Relaxed structures from a DFT study of Ir(CH3C(O)CC(CH3)O)(CO)2 adsorbed on Ir(111) precovered with 5.6 CO per nm²

They can include metastable forms and reference structures, such as a clean host or a free molecule. Learned potentials proposed many of the starting structures, and made any amorphous part.

A slab (C16H6Ir151O13), relaxed in rev-vdW-DF2 with the first 100 atoms held:
186
Lattice="13.643 0 0 -6.8215 11.8152 0 0 0 30" pbc="T T F"
Ir 1.364 0.788 6
Ir 4.093 0.788 6
Ir 6.821 0.788 6
Ir 9.55 0.788 6
Ir 12.279 0.788 6
Ir 0 3.151 6
Ir 2.729 3.151 6
Ir 5.457 3.151 6
Ir 8.186 3.151 6
Ir 10.914 3.151 6
Ir -1.364 5.514 6
Ir 1.364 5.514 6
Ir 4.093 5.514 6
Ir 6.822 5.514 6
Ir 9.55 5.514 6
Ir -2.729 7.877 6
Ir 0 7.877 6
Ir 2.729 7.877 6
Ir 5.457 7.877 6
Ir 8.186 7.877 6
Ir -4.093 10.24 6
Ir -1.364 10.24 6
Ir 1.364 10.24 6
Ir 4.093 10.24 6
Ir 6.822 10.24 6
Ir 0 0 8.228
Ir 2.729 0 8.228
Ir 5.457 0 8.228
Ir 8.186 0 8.228
Ir 10.914 0 8.228
Ir -1.364 2.363 8.228
Ir 1.364 2.363 8.228
Ir 4.093 2.363 8.228
Ir 6.822 2.363 8.228
Ir 9.55 2.363 8.228
Ir -2.729 4.726 8.228
Ir 0 4.726 8.228
Ir 2.729 4.726 8.228
Ir 5.457 4.726 8.228
Ir 8.186 4.726 8.228
Ir -4.093 7.089 8.228
Ir -1.364 7.089 8.228
Ir 1.364 7.089 8.228
Ir 4.093 7.089 8.228
Ir 6.821 7.089 8.228
Ir -5.457 9.452 8.228
Ir -2.729 9.452 8.228
Ir 0 9.452 8.228
Ir 2.729 9.452 8.228
Ir 5.457 9.452 8.228
Ir 0 1.575 10.456
Ir 2.729 1.575 10.456
Ir 5.457 1.575 10.456
Ir 8.186 1.575 10.456
Ir 10.914 1.575 10.456
Ir -1.364 3.938 10.456
Ir 1.364 3.938 10.456
Ir 4.093 3.938 10.456
Ir 6.822 3.938 10.456
Ir 9.55 3.938 10.456
Ir -2.729 6.301 10.456
Ir 0 6.301 10.456
Ir 2.729 6.301 10.456
Ir 5.457 6.301 10.456
Ir 8.186 6.301 10.456
Ir -4.093 8.665 10.456
Ir -1.364 8.665 10.456
Ir 1.364 8.665 10.456
Ir 4.093 8.665 10.456
Ir 6.821 8.665 10.456
Ir -5.457 11.027 10.456
Ir -2.729 11.027 10.456
Ir 0 11.027 10.456
Ir 2.729 11.027 10.456
Ir 5.457 11.027 10.456
Ir 1.364 0.788 12.684
Ir 4.093 0.788 12.684
Ir 6.821 0.788 12.684
Ir 9.55 0.788 12.684
Ir 12.279 0.788 12.684
Ir 0 3.151 12.684
Ir 2.729 3.151 12.684
Ir 5.457 3.151 12.684
Ir 8.186 3.151 12.684
Ir 10.914 3.151 12.684
Ir -1.364 5.514 12.684
Ir 1.364 5.514 12.684
Ir 4.093 5.514 12.684
Ir 6.822 5.514 12.684
Ir 9.55 5.514 12.684
Ir -2.729 7.877 12.684
Ir 0 7.877 12.684
Ir 2.729 7.877 12.684
Ir 5.457 7.877 12.684
Ir 8.186 7.877 12.684
Ir -4.093 10.24 12.684
Ir -1.364 10.24 12.684
Ir 1.364 10.24 12.684
Ir 4.093 10.24 12.684
Ir 6.822 10.24 12.684
Ir 5.451 0 14.902
Ir 1.362 2.367 14.88
Ir 4.094 2.372 14.903
Ir 6.831 2.365 14.882
Ir 9.555 2.361 14.898
Ir 12.272 2.365 14.896
Ir -0.016 4.74 14.914
Ir 2.735 4.721 14.89
Ir 5.453 4.717 14.892
Ir 8.202 4.732 14.916
Ir -1.356 7.068 14.929
Ir 1.359 7.093 14.895
Ir 4.095 7.093 14.887
Ir 6.829 7.087 14.896
Ir 9.547 7.074 14.945
Ir -5.453 9.447 14.905
Ir -2.735 9.449 14.914
Ir -0.004 9.45 14.894
Ir 2.751 9.464 14.923
Ir 5.444 9.461 14.916
Ir -4.09 11.813 14.896
Ir 1.368 11.81 14.91
Ir 4.1 11.8 14.926
Ir 6.821 11.807 14.906
Ir -2.725 4.726 14.958
Ir 0.02 1.58 17.037
Ir 8.172 1.582 17.047
Ir 1.388 3.922 17.045
Ir 2.74 6.294 17.032
Ir 5.442 6.3 17.033
Ir 1.349 8.677 17.049
Ir 6.814 8.665 17.041
Ir 2.72 1.614 17.069
Ir 5.468 1.596 17.085
Ir 10.916 1.567 17.055
Ir 6.798 3.908 17.051
Ir -4.102 8.672 17.098
Ir -1.341 8.681 17.056
Ir -0.013 11.015 17.09
Ir -5.42 11.057 17.133
Ir -1.329 3.891 17.296
Ir 4.095 3.942 17.321
Ir 9.523 3.893 17.281
Ir -2.718 6.329 17.271
Ir 0.052 6.331 17.304
Ir 8.125 6.308 17.282
Ir 4.088 8.622 17.299
Ir -2.755 11.03 17.256
Ir 2.691 11.048 17.298
Ir 5.498 11.043 17.295
C -4.189 11.172 18.848
C -1.134 3.662 19.115
C 9.445 3.731 19.12
C -2.66 6.434 19.114
C 0.406 6.404 19.116
C 7.823 6.386 19.103
C 4.09 8.336 19.122
C 5.693 11.043 19.121
C 2.592 11.103 19.135
Ir 5.632 0.058 19.25
C 4.119 4.036 19.159
O -4.186 8.816 19.169
C 2.735 0.647 19.605
H 0.655 1.261 19.576
C -4.248 9.977 19.682
O 3.867 0.999 20.081
C 1.549 1.346 20.208
O 0.65 6.447 20.247
O 7.618 6.442 20.241
C 6.764 1.09 20.338
O -1.001 3.514 20.257
O 9.425 3.654 20.273
O 4.134 4.109 20.313
O -2.617 6.485 20.268
O 4.091 8.145 20.264
C -0.981 10.301 20.263
O 5.831 11.03 20.274
O 2.537 11.123 20.292
H 1.78 2.403 20.39
O -0.807 9.315 20.84
O 7.414 1.733 21.039
H 1.325 0.879 21.183
C -4.416 10.019 21.169
H -5.472 10.236 21.404
H -4.161 9.041 21.594
H -3.8 10.805 21.626

A slab (C16H6Ir151O13), relaxed in rev-vdW-DF2 with the first 100 atoms held:
186
Lattice="13.643 0 0 -6.8215 11.8152 0 0 0 30" pbc="T T F"
Ir 1.364 0.788 6
Ir 4.093 0.788 6
Ir 6.821 0.788 6
Ir 9.55 0.788 6
Ir 12.279 0.788 6
Ir 0 3.151 6
Ir 2.729 3.151 6
Ir 5.457 3.151 6
Ir 8.186 3.151 6
Ir 10.914 3.151 6
Ir -1.364 5.514 6
Ir 1.364 5.514 6
Ir 4.093 5.514 6
Ir 6.822 5.514 6
Ir 9.55 5.514 6
Ir -2.729 7.877 6
Ir 0 7.877 6
Ir 2.729 7.877 6
Ir 5.457 7.877 6
Ir 8.186 7.877 6
Ir -4.093 10.24 6
Ir -1.364 10.24 6
Ir 1.364 10.24 6
Ir 4.093 10.24 6
Ir 6.822 10.24 6
Ir 0 0 8.228
Ir 2.729 0 8.228
Ir 5.457 0 8.228
Ir 8.186 0 8.228
Ir 10.914 0 8.228
Ir -1.364 2.363 8.228
Ir 1.364 2.363 8.228
Ir 4.093 2.363 8.228
Ir 6.822 2.363 8.228
Ir 9.55 2.363 8.228
Ir -2.729 4.726 8.228
Ir 0 4.726 8.228
Ir 2.729 4.726 8.228
Ir 5.457 4.726 8.228
Ir 8.186 4.726 8.228
Ir -4.093 7.089 8.228
Ir -1.364 7.089 8.228
Ir 1.364 7.089 8.228
Ir 4.093 7.089 8.228
Ir 6.821 7.089 8.228
Ir -5.457 9.452 8.228
Ir -2.729 9.452 8.228
Ir 0 9.452 8.228
Ir 2.729 9.452 8.228
Ir 5.457 9.452 8.228
Ir 0 1.575 10.456
Ir 2.729 1.575 10.456
Ir 5.457 1.575 10.456
Ir 8.186 1.575 10.456
Ir 10.914 1.575 10.456
Ir -1.364 3.938 10.456
Ir 1.364 3.938 10.456
Ir 4.093 3.938 10.456
Ir 6.822 3.938 10.456
Ir 9.55 3.938 10.456
Ir -2.729 6.301 10.456
Ir 0 6.301 10.456
Ir 2.729 6.301 10.456
Ir 5.457 6.301 10.456
Ir 8.186 6.301 10.456
Ir -4.093 8.665 10.456
Ir -1.364 8.665 10.456
Ir 1.364 8.665 10.456
Ir 4.093 8.665 10.456
Ir 6.821 8.665 10.456
Ir -5.457 11.027 10.456
Ir -2.729 11.027 10.456
Ir 0 11.027 10.456
Ir 2.729 11.027 10.456
Ir 5.457 11.027 10.456
Ir 1.364 0.788 12.684
Ir 4.093 0.788 12.684
Ir 6.821 0.788 12.684
Ir 9.55 0.788 12.684
Ir 12.279 0.788 12.684
Ir 0 3.151 12.684
Ir 2.729 3.151 12.684
Ir 5.457 3.151 12.684
Ir 8.186 3.151 12.684
Ir 10.914 3.151 12.684
Ir -1.364 5.514 12.684
Ir 1.364 5.514 12.684
Ir 4.093 5.514 12.684
Ir 6.822 5.514 12.684
Ir 9.55 5.514 12.684
Ir -2.729 7.877 12.684
Ir 0 7.877 12.684
Ir 2.729 7.877 12.684
Ir 5.457 7.877 12.684
Ir 8.186 7.877 12.684
Ir -4.093 10.24 12.684
Ir -1.364 10.24 12.684
Ir 1.364 10.24 12.684
Ir 4.093 10.24 12.684
Ir 6.822 10.24 12.684
Ir 2.733 -0.001 14.893
Ir 5.454 0.007 14.907
Ir 1.365 2.367 14.878
Ir 4.102 2.378 14.909
Ir 6.821 2.372 14.905
Ir 9.545 2.363 14.895
Ir 12.276 2.358 14.893
Ir -2.718 4.733 14.923
Ir -0.02 4.736 14.917
Ir 2.732 4.724 14.886
Ir 5.464 4.712 14.916
Ir 8.191 4.741 14.918
Ir -1.356 7.066 14.932
Ir 1.36 7.094 14.892
Ir 4.098 7.088 14.891
Ir 6.828 7.082 14.898
Ir 9.548 7.087 14.932
Ir -5.453 9.449 14.905
Ir -2.733 9.452 14.91
Ir -0.002 9.452 14.895
Ir 2.751 9.458 14.921
Ir 5.444 9.46 14.917
Ir 1.366 11.811 14.912
Ir 4.101 11.795 14.922
Ir 6.822 11.807 14.907
Ir 0.019 1.584 17.037
Ir 1.371 3.917 17.042
Ir 2.731 6.297 17.03
Ir 5.441 6.309 17.04
Ir 1.348 8.668 17.048
Ir 6.814 8.671 17.042
Ir 2.716 1.61 17.065
Ir 5.458 1.558 17.088
Ir 8.205 1.586 17.056
Ir 10.896 1.582 17.058
Ir 9.553 3.904 17.064
Ir -4.089 8.675 17.09
Ir -1.342 8.676 17.057
Ir -0.008 11.01 17.087
Ir -5.422 11.057 17.138
Ir -1.362 3.886 17.309
Ir 4.059 3.941 17.302
Ir 6.826 3.901 17.281
Ir -2.729 6.304 17.265
Ir 0.042 6.323 17.305
Ir 8.145 6.321 17.282
Ir 4.092 8.62 17.298
Ir -2.753 11.033 17.253
Ir 2.693 11.045 17.293
Ir 5.5 11.046 17.294
C -4.179 11.176 18.85
C -1.313 3.601 19.128
C 6.863 3.839 19.122
C 3.843 4.079 19.128
C -2.729 6.325 19.112
C 0.363 6.355 19.123
C 7.888 6.56 19.096
C 4.125 8.307 19.118
C 2.631 11.013 19.132
C 5.705 11.044 19.12
O -4.137 8.821 19.162
Ir -1.181 11.81 19.267
C 2.749 0.644 19.621
H 0.672 1.268 19.588
C -4.229 9.978 19.68
O 3.885 0.993 20.085
C 1.561 1.334 20.229
O 7.697 6.728 20.225
C -1.064 10.186 20.199
O -1.267 3.402 20.269
O 6.867 3.839 20.278
O 3.687 4.184 20.27
O -2.72 6.327 20.268
O 0.582 6.361 20.259
O 4.151 8.093 20.255
O 2.612 10.956 20.287
O 5.85 11.027 20.272
C 6.859 0.812 20.444
H 1.795 2.385 20.443
O -0.953 9.165 20.728
H 1.324 0.843 21.189
O 7.601 1.252 21.207
C -4.411 10.007 21.165
H -5.471 10.218 21.39
H -4.157 9.027 21.586
H -3.803 10.792 21.635

A slab (C16H6Ir151O13), relaxed in rev-vdW-DF2 with the first 100 atoms held:
186
Lattice="13.643 0 0 -6.8215 11.8152 0 0 0 30" pbc="T T F"
Ir 1.364 0.788 6
Ir 4.093 0.788 6
Ir 6.821 0.788 6
Ir 9.55 0.788 6
Ir 12.279 0.788 6
Ir 0 3.151 6
Ir 2.729 3.151 6
Ir 5.457 3.151 6
Ir 8.186 3.151 6
Ir 10.914 3.151 6
Ir -1.364 5.514 6
Ir 1.364 5.514 6
Ir 4.093 5.514 6
Ir 6.822 5.514 6
Ir 9.55 5.514 6
Ir -2.729 7.877 6
Ir 0 7.877 6
Ir 2.729 7.877 6
Ir 5.457 7.877 6
Ir 8.186 7.877 6
Ir -4.093 10.24 6
Ir -1.364 10.24 6
Ir 1.364 10.24 6
Ir 4.093 10.24 6
Ir 6.822 10.24 6
Ir 0 0 8.228
Ir 2.729 0 8.228
Ir 5.457 0 8.228
Ir 8.186 0 8.228
Ir 10.914 0 8.228
Ir -1.364 2.363 8.228
Ir 1.364 2.363 8.228
Ir 4.093 2.363 8.228
Ir 6.822 2.363 8.228
Ir 9.55 2.363 8.228
Ir -2.729 4.726 8.228
Ir 0 4.726 8.228
Ir 2.729 4.726 8.228
Ir 5.457 4.726 8.228
Ir 8.186 4.726 8.228
Ir -4.093 7.089 8.228
Ir -1.364 7.089 8.228
Ir 1.364 7.089 8.228
Ir 4.093 7.089 8.228
Ir 6.821 7.089 8.228
Ir -5.457 9.452 8.228
Ir -2.729 9.452 8.228
Ir 0 9.452 8.228
Ir 2.729 9.452 8.228
Ir 5.457 9.452 8.228
Ir 0 1.575 10.456
Ir 2.729 1.575 10.456
Ir 5.457 1.575 10.456
Ir 8.186 1.575 10.456
Ir 10.914 1.575 10.456
Ir -1.364 3.938 10.456
Ir 1.364 3.938 10.456
Ir 4.093 3.938 10.456
Ir 6.822 3.938 10.456
Ir 9.55 3.938 10.456
Ir -2.729 6.301 10.456
Ir 0 6.301 10.456
Ir 2.729 6.301 10.456
Ir 5.457 6.301 10.456
Ir 8.186 6.301 10.456
Ir -4.093 8.665 10.456
Ir -1.364 8.665 10.456
Ir 1.364 8.665 10.456
Ir 4.093 8.665 10.456
Ir 6.821 8.665 10.456
Ir -5.457 11.027 10.456
Ir -2.729 11.027 10.456
Ir 0 11.027 10.456
Ir 2.729 11.027 10.456
Ir 5.457 11.027 10.456
Ir 1.364 0.788 12.684
Ir 4.093 0.788 12.684
Ir 6.821 0.788 12.684
Ir 9.55 0.788 12.684
Ir 12.279 0.788 12.684
Ir 0 3.151 12.684
Ir 2.729 3.151 12.684
Ir 5.457 3.151 12.684
Ir 8.186 3.151 12.684
Ir 10.914 3.151 12.684
Ir -1.364 5.514 12.684
Ir 1.364 5.514 12.684
Ir 4.093 5.514 12.684
Ir 6.822 5.514 12.684
Ir 9.55 5.514 12.684
Ir -2.729 7.877 12.684
Ir 0 7.877 12.684
Ir 2.729 7.877 12.684
Ir 5.457 7.877 12.684
Ir 8.186 7.877 12.684
Ir -4.093 10.24 12.684
Ir -1.364 10.24 12.684
Ir 1.364 10.24 12.684
Ir 4.093 10.24 12.684
Ir 6.822 10.24 12.684
Ir 2.731 0.008 14.888
Ir 5.47 -0.001 14.898
Ir 8.185 0.011 14.927
Ir 10.918 0.004 14.92
Ir 13.626 0.003 14.904
Ir -1.359 2.364 14.931
Ir 1.376 2.373 14.938
Ir 4.077 2.361 14.918
Ir 6.819 2.356 14.899
Ir 9.553 2.357 14.908
Ir -2.723 4.729 14.906
Ir -0.001 4.719 14.909
Ir 2.742 4.703 14.926
Ir 5.45 4.74 14.909
Ir 8.188 4.722 14.884
Ir -4.082 7.085 14.899
Ir -1.365 7.09 14.912
Ir 1.372 7.09 14.896
Ir 4.098 7.077 14.894
Ir 6.812 7.085 14.894
Ir -5.455 9.448 14.882
Ir -2.713 9.439 14.912
Ir 0.016 9.45 14.936
Ir 2.714 9.462 14.899
Ir 5.462 9.457 14.891
Ir 5.449 1.564 17.046
Ir 6.833 3.96 17.043
Ir 9.528 3.956 17.042
Ir 0.027 6.306 17.037
Ir 2.733 6.309 17.049
Ir 8.155 6.278 17.048
Ir 4.089 8.673 17.038
Ir 6.842 8.675 17.038
Ir -5.446 10.993 17.047
Ir -2.75 11.014 17.046
Ir 0.001 1.556 17.066
Ir -1.391 3.96 17.116
Ir -4.104 8.693 17.108
Ir -1.383 8.656 17.1
Ir 2.738 11.013 17.064
Ir -2.695 6.303 17.242
Ir 2.714 1.519 17.301
Ir 8.156 1.618 17.289
Ir 10.925 1.578 17.281
Ir 4.12 3.933 17.277
Ir 1.346 3.952 17.29
Ir 5.469 6.343 17.301
Ir 1.405 8.645 17.29
Ir -0.024 11.045 17.279
Ir 5.471 10.996 17.307
C 2.669 1.234 19.124
C 10.975 1.544 19.122
C 8.032 1.894 19.11
C 4.372 3.817 19.102
C 1.289 4.126 19.121
C 5.446 6.632 19.122
C 1.571 8.489 19.117
C 5.568 10.721 19.13
C -0.161 11.087 19.119
O -1.589 4.082 19.212
O -1.391 8.626 19.166
C -2.19 6.377 19.256
Ir 9.328 7.014 19.251
C -1.907 5.093 19.905
C -1.731 7.618 19.873
O 7.944 2.079 20.249
O 4.538 3.735 20.245
O 2.628 1.046 20.266
O 10.998 1.498 20.279
O 1.264 4.254 20.274
O 5.426 6.838 20.261
O 1.676 8.375 20.266
C -4.85 8.488 20.278
O 5.622 10.525 20.268
O -0.241 11.134 20.272
C 8.56 5.715 20.374
O -5.155 9.408 20.907
O 8.022 4.973 21.078
C -1.491 7.834 21.345
C -1.939 4.822 21.382
H -2.103 3.748 21.531
H -1.427 8.915 21.522
H -0.523 7.393 21.633
H -0.959 5.072 21.82
H -2.712 5.394 21.904
H -2.276 7.405 21.974

A slab (C16H6Ir151O13), relaxed in rev-vdW-DF2 with the first 100 atoms held:
186
Lattice="13.643 0 0 -6.8215 11.8152 0 0 0 30" pbc="T T F"
Ir 1.364 0.788 6
Ir 4.093 0.788 6
Ir 6.821 0.788 6
Ir 9.55 0.788 6
Ir 12.279 0.788 6
Ir 0 3.151 6
Ir 2.729 3.151 6
Ir 5.457 3.151 6
Ir 8.186 3.151 6
Ir 10.914 3.151 6
Ir -1.364 5.514 6
Ir 1.364 5.514 6
Ir 4.093 5.514 6
Ir 6.822 5.514 6
Ir 9.55 5.514 6
Ir -2.729 7.877 6
Ir 0 7.877 6
Ir 2.729 7.877 6
Ir 5.457 7.877 6
Ir 8.186 7.877 6
Ir -4.093 10.24 6
Ir -1.364 10.24 6
Ir 1.364 10.24 6
Ir 4.093 10.24 6
Ir 6.822 10.24 6
Ir 0 0 8.228
Ir 2.729 0 8.228
Ir 5.457 0 8.228
Ir 8.186 0 8.228
Ir 10.914 0 8.228
Ir -1.364 2.363 8.228
Ir 1.364 2.363 8.228
Ir 4.093 2.363 8.228
Ir 6.822 2.363 8.228
Ir 9.55 2.363 8.228
Ir -2.729 4.726 8.228
Ir 0 4.726 8.228
Ir 2.729 4.726 8.228
Ir 5.457 4.726 8.228
Ir 8.186 4.726 8.228
Ir -4.093 7.089 8.228
Ir -1.364 7.089 8.228
Ir 1.364 7.089 8.228
Ir 4.093 7.089 8.228
Ir 6.821 7.089 8.228
Ir -5.457 9.452 8.228
Ir -2.729 9.452 8.228
Ir 0 9.452 8.228
Ir 2.729 9.452 8.228
Ir 5.457 9.452 8.228
Ir 0 1.575 10.456
Ir 2.729 1.575 10.456
Ir 5.457 1.575 10.456
Ir 8.186 1.575 10.456
Ir 10.914 1.575 10.456
Ir -1.364 3.938 10.456
Ir 1.364 3.938 10.456
Ir 4.093 3.938 10.456
Ir 6.822 3.938 10.456
Ir 9.55 3.938 10.456
Ir -2.729 6.301 10.456
Ir 0 6.301 10.456
Ir 2.729 6.301 10.456
Ir 5.457 6.301 10.456
Ir 8.186 6.301 10.456
Ir -4.093 8.665 10.456
Ir -1.364 8.665 10.456
Ir 1.364 8.665 10.456
Ir 4.093 8.665 10.456
Ir 6.821 8.665 10.456
Ir -5.457 11.027 10.456
Ir -2.729 11.027 10.456
Ir 0 11.027 10.456
Ir 2.729 11.027 10.456
Ir 5.457 11.027 10.456
Ir 1.364 0.788 12.684
Ir 4.093 0.788 12.684
Ir 6.821 0.788 12.684
Ir 9.55 0.788 12.684
Ir 12.279 0.788 12.684
Ir 0 3.151 12.684
Ir 2.729 3.151 12.684
Ir 5.457 3.151 12.684
Ir 8.186 3.151 12.684
Ir 10.914 3.151 12.684
Ir -1.364 5.514 12.684
Ir 1.364 5.514 12.684
Ir 4.093 5.514 12.684
Ir 6.822 5.514 12.684
Ir 9.55 5.514 12.684
Ir -2.729 7.877 12.684
Ir 0 7.877 12.684
Ir 2.729 7.877 12.684
Ir 5.457 7.877 12.684
Ir 8.186 7.877 12.684
Ir -4.093 10.24 12.684
Ir -1.364 10.24 12.684
Ir 1.364 10.24 12.684
Ir 4.093 10.24 12.684
Ir 6.822 10.24 12.684
Ir 5.46 0.001 14.906
Ir 8.181 0.005 14.911
Ir -1.359 2.368 14.892
Ir 1.366 2.373 14.874
Ir 4.091 2.372 14.894
Ir 6.809 2.36 14.885
Ir 9.54 2.352 14.897
Ir -2.707 4.727 14.909
Ir -0.017 4.732 14.916
Ir 2.742 4.743 14.899
Ir 5.454 4.724 14.912
Ir 8.183 4.728 14.89
Ir -4.083 7.085 14.885
Ir 1.364 7.108 14.932
Ir 4.104 7.092 14.923
Ir 6.809 7.095 14.916
Ir -2.718 9.45 14.912
Ir -0.003 9.432 14.915
Ir 2.736 9.441 14.907
Ir 8.182 9.443 14.889
Ir -4.084 11.811 14.892
Ir 4.101 11.8 14.89
Ir 6.813 11.803 14.882
Ir -1.353 7.079 14.957
Ir 5.47 9.446 14.96
Ir 0.052 1.576 17.035
Ir 10.899 1.571 17.034
Ir 1.38 3.918 17.035
Ir 6.843 3.927 17.041
Ir 9.544 3.923 17.041
Ir 8.193 6.274 17.04
Ir -4.097 8.665 17.03
Ir -5.449 11.043 17.033
Ir -0.002 11.036 17.048
Ir 2.742 11.042 17.038
Ir 2.716 1.572 17.119
Ir 2.745 6.273 17.066
Ir -2.744 11.027 17.101
Ir 5.421 1.568 17.214
Ir 4.06 3.939 17.178
Ir 8.211 1.545 17.261
Ir -1.369 3.872 17.302
Ir 5.477 6.25 17.305
Ir -2.78 6.282 17.282
Ir 0.038 6.268 17.287
Ir -1.399 8.687 17.281
Ir 1.371 8.697 17.272
Ir 4.098 8.667 17.26
Ir 6.893 8.68 17.295
Ir 5.471 11.094 17.293
C 3.946 1.734 18.776
C -1.4 3.537 19.116
C 0.208 6.139 19.118
C -3.059 6.197 19.108
C 5.65 6.18 19.139
C 4.17 8.721 19.106
C -1.562 8.762 19.12
C 7.289 8.767 19.099
C 1.337 8.966 19.102
C 5.522 11.44 19.11
C 8.22 1.131 19.222
O -2.839 11.215 19.184
Ir 6.829 2.609 19.291
C 3.999 3.135 19.297
H 1.864 3.464 19.576
C 3.933 0.576 19.661
O 8.719 0.404 20.012
O 5.152 3.436 19.969
C 2.821 3.717 20.061
H 2.911 4.81 20.133
O 7.554 8.849 20.223
O 1.302 9.141 20.244
O 5.572 11.668 20.243
O -1.418 3.304 20.25
O -3.225 6.14 20.251
O 0.315 6.054 20.268
O 5.799 6.175 20.285
O -1.676 8.782 20.27
O 4.244 8.765 20.259
C 7.851 3.528 20.561
C 3.807 0.683 21.146
H 2.808 3.316 21.089
O 8.511 4.111 21.304
H 2.748 0.868 21.399
H 4.397 1.522 21.538
H -2.709 11.555 21.614
